Relaxed surfaces of NaGa7Sr2 (C222)

Miller indices refer to the conventional cell with roughly a = 6.2 Å, b = 11.2 Å, c = 6.2 Å. A slab's termination, or an adsorbate's site, needn't be the most stable one. Unless it was free, the lattice is the bulk crystal's, which may come from another functional.

A (010) slab (21 Ga, 3 Na and 6 Sr atoms), relaxed in r2SCAN:
30
Lattice="6.3576 0 0 0 6.3996 0 0 0 31.6396" pbc="T T F"
Sr 4.8 1.495 8.31
Na 1.812 4.933 8.389
Ga 1.637 1.648 9.104
Ga 4.931 4.726 9.111
Ga 3.241 3.197 10.54
Ga 0.123 3.204 10.558
Ga 0.101 6.358 10.574
Ga 4.865 1.591 11.847
Ga 1.705 4.812 11.85
Sr 1.69 1.615 13.043
Sr 4.85 4.764 13.041
Ga 4.735 1.682 14.363
Ga 1.79 4.7 14.379
Na 0.082 0 15.82
Ga 3.254 0 15.82
Ga 0.08 3.2 15.82
Ga 3.269 3.2 15.82
Ga 1.79 1.7 17.261
Ga 4.735 4.718 17.277
Sr 4.85 1.636 18.599
Sr 1.69 4.785 18.597
Ga 1.705 1.587 19.79
Ga 4.865 4.809 19.793
Ga 0.101 0.041 21.065
Ga 0.123 3.196 21.081
Ga 3.241 3.203 21.099
Ga 4.931 1.674 22.528
Ga 1.637 4.752 22.535
Na 1.812 1.466 23.251
Sr 4.8 4.904 23.33

A (010) slab (21 Ga, 3 Na and 6 Sr atoms), relaxed in r2SCAN with the first 10 atoms held:
30
Lattice="6.3576 0 0 0 6.3996 0 0 0 30.3823" pbc="T T F"
Sr 4.768 1.63 13.113
Sr 1.589 4.77 13.113
Ga 1.513 1.692 14.37
Ga 4.845 4.708 14.37
Ga 0 0 15.82
Na 3.179 0 15.82
Ga 0 3.2 15.82
Ga 3.179 3.2 15.82
Ga 4.845 1.692 17.269
Ga 1.513 4.708 17.269
Sr 1.608 1.625 7.971
Sr 4.729 4.788 7.973
Ga 4.689 1.683 8.819
Ga 1.649 4.726 8.831
Na 6.348 0.006 10.446
Ga 3.174 3.203 10.418
Ga 6.346 3.204 10.414
Ga 3.17 0.008 10.454
Ga 1.672 1.706 11.856
Ga 4.672 4.702 11.859
Sr 4.851 4.822 18.438
Sr 1.593 1.56 18.483
Ga 1.421 4.992 19.769
Ga 4.877 1.596 20.019
Ga 3.081 3.39 20.583
Ga 3.486 5.94 21.238
Ga 0.566 2.908 21.335
Na 0.152 6.285 22.265
Ga 2.896 1.672 22.48
Ga 4.779 3.55 22.51
